Relaxed structures from a DFT study of the step O-MoCl4* + H2O → O-MoCl3(OH)* + HCl (earlier: MoCl5 binds at O-H and loses Cl as HCl) on α-cristobalite SiO2(101) with 4.9 single silanols per nm²

They can include metastable forms, forms that only their symmetry keeps from distorting, and reference structures, such as a clean host or a free molecule. Many lattices were held, and may come from another functional. Learned potentials proposed many of the starting structures, and made any amorphous part.

A slab (4 Cl, 15 H, 1 Mo, 64 O and 32 Si atoms, net moment 1 μB), relaxed in r2SCAN+rVV10 with the first 40 atoms held:
116
Lattice="12.8567 0 0 -2.0524 12.6918 0 0 0 21" pbc="T T F"
H 7.08 2.814 4.75
H 3.353 5.987 4.75
H -0.375 9.16 4.75
H 8.755 12.333 4.75
H 1.73 0.184 5.224
H 10.859 3.357 5.224
H 7.132 6.53 5.224
H 3.405 9.703 5.224
O 5.86 1.102 6.082
Si 6.589 2.542 6.105
O 2.133 4.275 6.082
Si 2.862 5.715 6.105
O 11.262 7.448 6.082
Si -0.866 8.888 6.105
O 7.535 10.621 6.082
Si 8.264 12.061 6.105
O 9.266 0.518 6.524
O 5.539 3.691 6.524
O 1.812 6.864 6.524
O 10.942 10.037 6.524
Si 2.254 0.294 6.593
O 0 2.816 6.648
Si 11.383 3.467 6.593
O 9.129 5.989 6.648
Si 7.656 6.64 6.593
O 5.402 9.162 6.648
Si 3.929 9.813 6.593
O 1.675 12.335 6.648
O 2.383 1.84 7.04
O 11.512 5.013 7.04
O 7.785 8.186 7.04
O 4.058 11.358 7.04
Si 5.232 0.017 7.095
Si 1.505 3.19 7.095
Si 10.634 6.363 7.095
Si 6.907 9.536 7.095
O 7.806 2.577 7.164
O 4.078 5.75 7.164
O 0.351 8.923 7.164
O 9.48 12.096 7.164
Si 9.108 1.718 7.606
O 10.409 2.676 7.616
Si 5.378 4.893 7.608
O 6.681 5.847 7.617
Si 1.648 8.063 7.599
O 2.95 9.023 7.62
Si 10.776 11.24 7.593
O -0.769 12.186 7.619
O 5.256 0.641 8.59
O 1.536 3.838 8.569
O 10.648 7.006 8.575
O 6.957 10.159 8.578
O 8.938 1.13 9.101
O 5.179 4.333 9.111
O 1.43 7.488 9.094
O 10.536 10.666 9.081
O 0.149 2.115 9.976
Si 0.892 3.554 10.015
O 9.263 5.318 10.024
Si 10.02 6.749 10.04
O 5.503 8.494 10.008
Si 6.315 9.896 10.03
O 1.815 11.655 10.029
Si 4.649 0.396 10.061
O 3.616 1.571 10.442
O -0.152 4.729 10.377
O 8.996 7.94 10.408
O 5.298 11.11 10.353
Si 9.448 1.333 10.629
Si 5.7 4.515 10.639
Si 1.96 7.617 10.616
Si 11.068 10.843 10.593
O -0.313 10.168 10.696
O 10.927 0.716 10.849
O 7.171 3.882 10.811
O 3.441 7.017 10.765
O 9.558 2.895 11.007
O 2.073 9.191 11.041
Si 1.209 10.536 10.999
O -1.594 12.393 11.005
Si 12.473 1.083 11.115
O 2.068 3.588 11.121
Si 8.706 4.265 11.131
O 5.811 6.07 11.065
O 11.217 6.776 11.127
Si 4.963 7.441 11.123
O 5.815 0.375 11.177
O 7.465 9.901 11.16
Si 3.381 2.747 11.543
Si -0.362 5.869 11.514
Si 5.105 12.214 11.516
O 8.409 0.543 11.586
O 4.674 3.713 11.602
O 0.945 6.828 11.588
Si 8.802 9.072 11.561
O 10.067 10.082 11.588
O 1.303 11.215 12.53
O -0.166 1.761 12.58
O 8.815 4.899 12.617
O 5.148 8.062 12.609
H 4.996 9.003 12.766
H 0.734 1.731 12.937
O -0.722 5.181 12.94
O 4.915 11.365 12.888
O 2.978 2.128 12.987
H 9.697 5.075 12.969
O 8.693 8.447 13.042
H -0.385 4.294 13.109
H 7.947 7.87 13.234
H 3.625 1.651 13.527
H 4.492 11.797 13.643
Cl -0.398 9.32 14.1
Mo 1.117 11.02 14.3
Cl 4.738 0.08 14.752
Cl 2.502 9.649 15.416
Cl -0.421 12.27 15.358

A slab (4 Cl, 15 H, 1 Mo, 64 O and 32 Si atoms, net moment 1 μB), relaxed in rev-vdW-DF2 with the first 40 atoms held:
116
Lattice="12.8567 0 0 -2.0524 12.6918 0 0 0 21" pbc="T T F"
H 7.08 2.814 4.75
H 3.353 5.987 4.75
H -0.375 9.16 4.75
H 8.755 12.333 4.75
H 1.73 0.184 5.224
H 10.859 3.357 5.224
H 7.132 6.53 5.224
H 3.405 9.703 5.224
O 5.86 1.102 6.082
Si 6.589 2.542 6.105
O 2.133 4.275 6.082
Si 2.862 5.715 6.105
O 11.262 7.448 6.082
Si -0.866 8.888 6.105
O 7.535 10.621 6.082
Si 8.264 12.061 6.105
O 9.266 0.518 6.524
O 5.539 3.691 6.524
O 1.812 6.864 6.524
O 10.942 10.037 6.524
Si 2.254 0.294 6.593
O 0 2.816 6.648
Si 11.383 3.467 6.593
O 9.129 5.989 6.648
Si 7.656 6.64 6.593
O 5.402 9.162 6.648
Si 3.929 9.813 6.593
O 1.675 12.335 6.648
O 2.383 1.84 7.04
O 11.512 5.013 7.04
O 7.785 8.186 7.04
O 4.058 11.358 7.04
Si 5.232 0.017 7.095
Si 1.505 3.19 7.095
Si 10.634 6.363 7.095
Si 6.907 9.536 7.095
O 7.806 2.577 7.164
O 4.078 5.75 7.164
O 0.351 8.923 7.164
O 9.48 12.096 7.164
Si 9.109 1.713 7.627
O 10.419 2.677 7.647
Si 5.379 4.888 7.629
O 6.691 5.848 7.648
Si 1.649 8.058 7.621
Si 10.777 11.235 7.615
O 2.959 9.024 7.652
O -0.759 12.186 7.651
O 5.256 0.649 8.603
O 1.54 3.849 8.579
O 10.647 7.018 8.586
O 6.96 10.172 8.589
O 8.929 1.111 9.129
O 5.167 4.315 9.14
O 1.417 7.468 9.122
O 10.52 10.651 9.11
O 0.155 2.101 9.994
Si 0.884 3.561 10.032
O 9.264 5.309 10.046
O 5.5 8.485 10.023
Si 6.306 9.905 10.047
Si 4.638 0.403 10.083
Si 10.01 6.759 10.06
O 1.812 11.644 10.056
O -0.187 4.733 10.384
O 8.964 7.948 10.427
O 5.266 11.118 10.365
O 3.582 1.578 10.46
Si 11.076 10.819 10.629
Si 9.463 1.312 10.665
Si 5.713 4.495 10.674
Si 1.969 7.591 10.652
O -0.306 10.108 10.716
O 7.185 3.829 10.835
O 3.454 6.964 10.792
O 10.943 0.663 10.879
O 9.609 2.883 11.045
Si 1.217 10.513 11.038
O -1.546 12.375 11.049
O 5.859 6.06 11.102
O 2.114 9.174 11.083
O 5.801 0.404 11.222
Si 12.493 1.065 11.155
O 2.057 3.625 11.158
Si 8.722 4.247 11.17
O 11.209 6.809 11.165
Si 4.978 7.425 11.158
O 7.451 9.934 11.2
O 8.415 0.536 11.643
Si 3.364 2.754 11.584
Si -0.381 5.865 11.55
O 0.949 6.81 11.647
Si 8.781 9.074 11.607
O 10.071 10.072 11.65
Si 5.09 12.215 11.556
O 4.68 3.707 11.662
O -0.157 1.759 12.628
O 1.28 11.187 12.586
O 8.815 4.881 12.67
O 5.161 8.052 12.656
H 4.979 9 12.811
O 4.887 11.346 12.93
H 0.757 1.737 12.985
O 2.936 2.126 13.033
H 9.707 5.052 13.03
O -0.768 5.156 12.976
H -0.433 4.254 13.134
O 8.655 8.435 13.095
H 7.86 7.909 13.29
H 3.584 1.634 13.58
H 4.445 11.783 13.687
Cl -0.411 9.273 14.183
Mo 1.089 10.993 14.368
Cl 4.697 0.074 14.812
Cl -0.464 12.238 15.424
Cl 2.49 9.64 15.503

A slab (4 Cl, 15 H, 1 Mo, 64 O and 32 Si atoms, net moment 1 μB), relaxed in PBEsol with the first 40 atoms held:
116
Lattice="12.8567 0 0 -2.0524 12.6918 0 0 0 21" pbc="T T F"
H 7.08 2.814 4.75
H 3.353 5.987 4.75
H -0.375 9.16 4.75
H 8.755 12.333 4.75
H 1.73 0.184 5.224
H 10.859 3.357 5.224
H 7.132 6.53 5.224
H 3.405 9.703 5.224
O 5.86 1.102 6.082
Si 6.589 2.542 6.105
O 2.133 4.275 6.082
Si 2.862 5.715 6.105
O 11.262 7.448 6.082
Si -0.866 8.888 6.105
O 7.535 10.621 6.082
Si 8.264 12.061 6.105
O 9.266 0.518 6.524
O 5.539 3.691 6.524
O 1.812 6.864 6.524
O 10.942 10.037 6.524
Si 2.254 0.294 6.593
O 0 2.816 6.648
Si 11.383 3.467 6.593
O 9.129 5.989 6.648
Si 7.656 6.64 6.593
O 5.402 9.162 6.648
Si 3.929 9.813 6.593
O 1.675 12.335 6.648
O 2.383 1.84 7.04
O 11.512 5.013 7.04
O 7.785 8.186 7.04
O 4.058 11.358 7.04
Si 5.232 0.017 7.095
Si 1.505 3.19 7.095
Si 10.634 6.363 7.095
Si 6.907 9.536 7.095
O 7.806 2.577 7.164
O 4.078 5.75 7.164
O 0.351 8.923 7.164
O 9.48 12.096 7.164
Si 9.112 1.716 7.621
O 10.416 2.678 7.635
Si 5.381 4.892 7.625
O 6.688 5.849 7.635
Si 1.65 8.061 7.616
O 2.957 9.024 7.64
Si 10.779 11.239 7.61
O -0.76 12.187 7.639
O 5.234 0.614 8.613
O 1.551 3.849 8.573
O 10.642 7.005 8.587
O 6.954 10.16 8.59
O 8.95 1.128 9.128
O 5.192 4.344 9.146
O 1.425 7.491 9.123
O 10.539 10.68 9.113
O 0.158 2.11 9.972
Si 0.888 3.563 10.018
O 5.463 8.515 10.03
Si 6.298 9.913 10.048
Si 4.647 0.412 10.108
O 9.223 5.34 10.055
Si 10.006 6.764 10.061
O 1.803 11.671 10.169
O -0.183 4.733 10.354
O 8.992 7.976 10.423
O 5.288 11.145 10.363
O 3.616 1.607 10.466
Si 11.058 10.862 10.64
Si 9.459 1.35 10.665
Si 5.696 4.542 10.689
Si 1.942 7.608 10.661
O 3.428 7.001 10.823
O -0.333 10.156 10.772
O 10.942 0.734 10.917
O 7.161 3.891 10.907
O 9.571 2.919 11.035
O 2.051 3.629 11.147
O 5.824 6.104 11.114
O 2.062 9.179 11.116
Si 1.188 10.527 11.115
O -1.575 12.412 11.068
O 5.833 0.434 11.214
Si 12.495 1.114 11.161
Si 8.708 4.287 11.195
O 11.203 6.788 11.162
Si 4.949 7.469 11.174
O 7.438 9.921 11.198
Si -0.388 5.844 11.531
O 8.429 0.557 11.64
Si 3.364 2.778 11.58
O 0.926 6.803 11.636
Si 8.782 9.09 11.601
O 10.042 10.119 11.646
Si 5.11 12.238 11.552
O 4.654 3.757 11.662
O -0.11 1.841 12.609
O 8.873 4.908 12.688
O 5.142 8.105 12.662
O 1.246 11.129 12.688
H 5.008 9.065 12.795
H 0.824 1.838 12.922
O -0.768 5.104 12.939
O 4.898 11.383 12.928
O 2.924 2.154 13.023
H -0.479 4.175 13.032
H 9.79 5.059 12.996
O 8.67 8.459 13.088
H 7.894 7.904 13.277
H 3.564 1.635 13.563
H 4.405 11.828 13.654
Cl -0.335 9.349 14.532
Mo 1.149 11.064 14.477
Cl 4.754 0.171 14.709
Cl -0.323 12.367 15.543
Cl 2.602 9.833 15.647

A slab (3 Cl, 16 H, 1 Mo, 65 O and 32 Si atoms, net moment 1 μB), relaxed in r2SCAN+rVV10 with the first 40 atoms held:
117
Lattice="12.8567 0 0 -2.0524 12.6918 0 0 0 21" pbc="T T F"
H 7.08 2.814 4.75
H 3.353 5.987 4.75
H -0.375 9.16 4.75
H 8.755 12.333 4.75
H 1.73 0.184 5.224
H 10.859 3.357 5.224
H 7.132 6.53 5.224
H 3.405 9.703 5.224
O 5.86 1.102 6.082
Si 6.589 2.542 6.105
O 2.133 4.275 6.082
Si 2.862 5.715 6.105
O 11.262 7.448 6.082
Si -0.866 8.888 6.105
O 7.535 10.621 6.082
Si 8.264 12.061 6.105
O 9.266 0.518 6.524
O 5.539 3.691 6.524
O 1.812 6.864 6.524
O 10.942 10.037 6.524
Si 2.254 0.294 6.593
O 0 2.816 6.648
Si 11.383 3.467 6.593
O 9.129 5.989 6.648
Si 7.656 6.64 6.593
O 5.402 9.162 6.648
Si 3.929 9.813 6.593
O 1.675 12.335 6.648
O 2.383 1.84 7.04
O 11.512 5.013 7.04
O 7.785 8.186 7.04
O 4.058 11.358 7.04
Si 5.232 0.017 7.095
Si 1.505 3.19 7.095
Si 10.634 6.363 7.095
Si 6.907 9.536 7.095
O 7.806 2.577 7.164
O 4.078 5.75 7.164
O 0.351 8.923 7.164
O 9.48 12.096 7.164
Si 9.105 1.717 7.604
O 10.41 2.671 7.616
Si 5.382 4.897 7.596
O 6.682 5.852 7.615
Si 1.648 8.063 7.6
O 2.948 9.024 7.618
Si 10.778 11.241 7.594
O -0.77 12.191 7.619
O 5.203 0.609 8.609
O 1.545 3.808 8.586
O 10.656 7.018 8.569
O 6.966 10.176 8.569
O 8.901 1.132 9.094
O 5.211 4.324 9.093
O 1.443 7.467 9.088
O 10.567 10.661 9.081
Si 0.916 3.552 10.048
O 9.344 5.284 10.013
Si 10.045 6.742 10.037
O 5.455 8.542 9.961
Si 6.306 9.919 10.012
Si 4.661 0.419 10.117
O 0.169 2.119 10.052
O 1.806 11.7 10.223
O 5.314 11.148 10.339
O -0.123 4.737 10.389
O 8.979 7.893 10.41
O 3.659 1.622 10.524
Si 9.469 1.305 10.604
Si 5.778 4.568 10.592
Si 1.99 7.608 10.604
Si 11.084 10.813 10.601
O 10.941 0.652 10.724
O -0.299 10.141 10.733
O 7.229 3.9 10.782
O 3.468 6.989 10.753
O 9.607 2.862 10.999
O 5.901 6.133 10.964
O 2.115 9.181 11.005
O -1.587 12.36 11.04
Si 12.458 1.039 11.122
Si 8.772 4.241 11.12
O 11.248 6.797 11.117
Si 4.986 7.458 11.076
O 7.447 9.872 11.147
Si 1.215 10.501 11.108
O 5.88 0.445 11.174
O 2.093 3.613 11.16
Si -0.338 5.886 11.516
Si 8.782 9.042 11.546
Si 5.133 12.235 11.521
O 8.466 0.526 11.605
Si 3.457 2.858 11.558
O 4.733 3.835 11.578
O 0.975 6.836 11.593
O 10.05 10.041 11.551
O -0.261 1.704 12.597
O 8.874 4.87 12.607
O 5.193 8.057 12.568
H 5.006 8.987 12.746
O 1.26 10.961 12.707
O -0.712 5.206 12.943
O 4.91 11.379 12.88
H 9.753 5.044 12.968
O 8.671 8.438 13.035
O 3.263 2.362 13.106
H -0.328 4.347 13.148
H 7.894 7.912 13.248
H 0.14 1.164 13.295
H 4.075 2.057 13.546
H 4.403 11.785 13.598
H 2.304 1.334 13.931
Cl -1.364 10.575 14.249
O 1.774 0.551 14.26
Mo 0.65 11.634 14.268
Cl 4.725 0.222 14.629
Cl 1.167 10.618 16.222

A slab (3 Cl, 16 H, 1 Mo, 65 O and 32 Si atoms, net moment 1 μB), relaxed in rev-vdW-DF2 with the first 40 atoms held:
117
Lattice="12.8567 0 0 -2.0524 12.6918 0 0 0 21" pbc="T T F"
H 7.08 2.814 4.75
H 3.353 5.987 4.75
H -0.375 9.16 4.75
H 8.755 12.333 4.75
H 1.73 0.184 5.224
H 10.859 3.357 5.224
H 7.132 6.53 5.224
H 3.405 9.703 5.224
O 5.86 1.102 6.082
Si 6.589 2.542 6.105
O 2.133 4.275 6.082
Si 2.862 5.715 6.105
O 11.262 7.448 6.082
Si -0.866 8.888 6.105
O 7.535 10.621 6.082
Si 8.264 12.061 6.105
O 9.266 0.518 6.524
O 5.539 3.691 6.524
O 1.812 6.864 6.524
O 10.942 10.037 6.524
Si 2.254 0.294 6.593
O 0 2.816 6.648
Si 11.383 3.467 6.593
O 9.129 5.989 6.648
Si 7.656 6.64 6.593
O 5.402 9.162 6.648
Si 3.929 9.813 6.593
O 1.675 12.335 6.648
O 2.383 1.84 7.04
O 11.512 5.013 7.04
O 7.785 8.186 7.04
O 4.058 11.358 7.04
Si 5.232 0.017 7.095
Si 1.505 3.19 7.095
Si 10.634 6.363 7.095
Si 6.907 9.536 7.095
O 7.806 2.577 7.164
O 4.078 5.75 7.164
O 0.351 8.923 7.164
O 9.48 12.096 7.164
Si 9.106 1.712 7.625
O 10.42 2.672 7.648
Si 5.383 4.892 7.618
O 6.692 5.853 7.647
Si 1.649 8.058 7.622
Si 10.779 11.236 7.615
O 2.957 9.025 7.65
O -0.76 12.191 7.651
O 5.207 0.62 8.621
O 1.551 3.815 8.599
O 10.656 7.028 8.581
O 6.97 10.189 8.58
O 8.884 1.112 9.12
O 5.2 4.307 9.122
O 1.43 7.449 9.117
O 10.548 10.641 9.108
O 9.343 5.275 10.037
O 5.456 8.53 9.977
Si 6.297 9.927 10.029
Si 4.65 0.426 10.136
O 0.165 2.106 10.068
Si 0.906 3.555 10.066
Si 10.035 6.75 10.058
O 1.801 11.688 10.235
O 5.278 11.154 10.349
O -0.154 4.742 10.397
O 8.949 7.902 10.428
O 3.624 1.626 10.539
Si 9.478 1.28 10.636
Si 5.791 4.547 10.628
Si 1.999 7.584 10.64
Si 11.091 10.79 10.633
O 10.95 0.592 10.74
O 7.241 3.846 10.81
O 3.481 6.939 10.777
O -0.291 10.086 10.75
O 9.655 2.844 11.033
O 5.947 6.122 11.004
O 2.156 9.166 11.048
Si 5.002 7.442 11.11
Si 1.224 10.481 11.139
O -1.544 12.345 11.078
O 5.862 0.469 11.219
Si 12.466 1.019 11.155
O 2.074 3.636 11.207
Si 8.788 4.22 11.16
O 11.24 6.829 11.156
O 7.435 9.909 11.186
Si 3.441 2.859 11.602
O 4.736 3.83 11.635
Si -0.356 5.883 11.553
Si 8.763 9.045 11.591
O 10.057 10.033 11.615
Si 5.114 12.231 11.559
O 8.467 0.515 11.66
O 0.98 6.821 11.652
O 12.581 1.694 12.642
O 5.203 8.048 12.616
O 8.878 4.847 12.662
H 4.984 8.984 12.793
O 1.255 10.948 12.75
O 4.877 11.351 12.919
H 9.768 5.018 13.027
O -0.756 5.184 12.981
O 8.632 8.428 13.087
O 3.244 2.349 13.159
H -0.371 4.312 13.179
H 0.146 1.153 13.344
H 7.814 7.944 13.297
H 4.067 2.032 13.599
H 4.363 11.764 13.643
H 2.285 1.315 13.985
O 1.752 0.519 14.312
Mo 0.652 11.601 14.334
Cl -1.357 10.521 14.351
Cl 4.715 0.216 14.697
Cl 1.207 10.579 16.285

A slab (3 Cl, 16 H, 1 Mo, 65 O and 32 Si atoms, net moment 1 μB), relaxed in PBEsol with the first 40 atoms held:
117
Lattice="12.8567 0 0 -2.0524 12.6918 0 0 0 21" pbc="T T F"
H 7.08 2.814 4.75
H 3.353 5.987 4.75
H -0.375 9.16 4.75
H 8.755 12.333 4.75
H 1.73 0.184 5.224
H 10.859 3.357 5.224
H 7.132 6.53 5.224
H 3.405 9.703 5.224
O 5.86 1.102 6.082
Si 6.589 2.542 6.105
O 2.133 4.275 6.082
Si 2.862 5.715 6.105
O 11.262 7.448 6.082
Si -0.866 8.888 6.105
O 7.535 10.621 6.082
Si 8.264 12.061 6.105
O 9.266 0.518 6.524
O 5.539 3.691 6.524
O 1.812 6.864 6.524
O 10.942 10.037 6.524
Si 2.254 0.294 6.593
O 0 2.816 6.648
Si 11.383 3.467 6.593
O 9.129 5.989 6.648
Si 7.656 6.64 6.593
O 5.402 9.162 6.648
Si 3.929 9.813 6.593
O 1.675 12.335 6.648
O 2.383 1.84 7.04
O 11.512 5.013 7.04
O 7.785 8.186 7.04
O 4.058 11.358 7.04
Si 5.232 0.017 7.095
Si 1.505 3.19 7.095
Si 10.634 6.363 7.095
Si 6.907 9.536 7.095
O 7.806 2.577 7.164
O 4.078 5.75 7.164
O 0.351 8.923 7.164
O 9.48 12.096 7.164
Si 9.108 1.714 7.619
O 10.417 2.672 7.636
Si 5.386 4.896 7.612
O 6.69 5.855 7.634
Si 1.651 8.061 7.617
O 2.955 9.026 7.638
Si 10.78 11.239 7.609
O -0.762 12.19 7.639
O 5.195 0.591 8.627
O 1.554 3.8 8.601
O 10.653 7.019 8.58
O 6.966 10.18 8.579
O 8.899 1.127 9.117
O 5.228 4.335 9.127
O 1.445 7.477 9.122
O 10.549 10.667 9.106
O 9.337 5.286 10.044
O 5.44 8.551 9.985
Si 6.302 9.93 10.031
O 0.174 2.104 10.08
Si 0.919 3.544 10.07
Si 10.043 6.748 10.059
Si 4.666 0.423 10.15
O 1.807 11.703 10.312
O -0.134 4.732 10.398
O 8.974 7.908 10.434
O 5.305 11.165 10.357
O 3.66 1.639 10.539
Si 9.476 1.302 10.635
Si 5.789 4.59 10.638
Si 11.078 10.814 10.632
Si 1.985 7.606 10.653
O -0.306 10.119 10.746
O 10.948 0.633 10.76
O 3.469 6.984 10.811
O 7.235 3.907 10.868
O 9.627 2.862 11.033
O 5.92 6.158 11.024
O 11.253 6.818 11.143
Si 4.987 7.482 11.131
O 2.114 9.178 11.089
O -1.565 12.359 11.093
O 5.893 0.484 11.207
Si 12.463 1.038 11.178
O 2.086 3.623 11.207
Si 8.792 4.249 11.184
O 7.444 9.899 11.177
Si 1.195 10.496 11.183
Si -0.35 5.871 11.544
Si 3.462 2.867 11.592
O 4.729 3.862 11.628
O 0.975 6.815 11.647
Si 8.773 9.049 11.588
O 10.055 10.046 11.611
Si 5.133 12.243 11.56
O 8.48 0.525 11.658
O 5.206 8.1 12.623
O -0.271 1.706 12.66
O 8.948 4.866 12.677
H 5.008 9.045 12.782
O 1.173 10.926 12.8
O 4.882 11.385 12.925
H 9.862 5.031 12.991
O -0.764 5.172 12.964
H -0.414 4.278 13.135
O 8.636 8.447 13.085
O 3.284 2.356 13.151
H 0.244 1.199 13.334
H 7.803 7.987 13.294
H 4.092 1.949 13.563
H 4.304 11.798 13.606
H 2.337 1.413 13.849
O 1.764 0.636 14.228
Mo 0.574 11.695 14.324
Cl -1.451 10.692 14.385
Cl 4.702 0.224 14.602
Cl 1.075 10.806 16.333
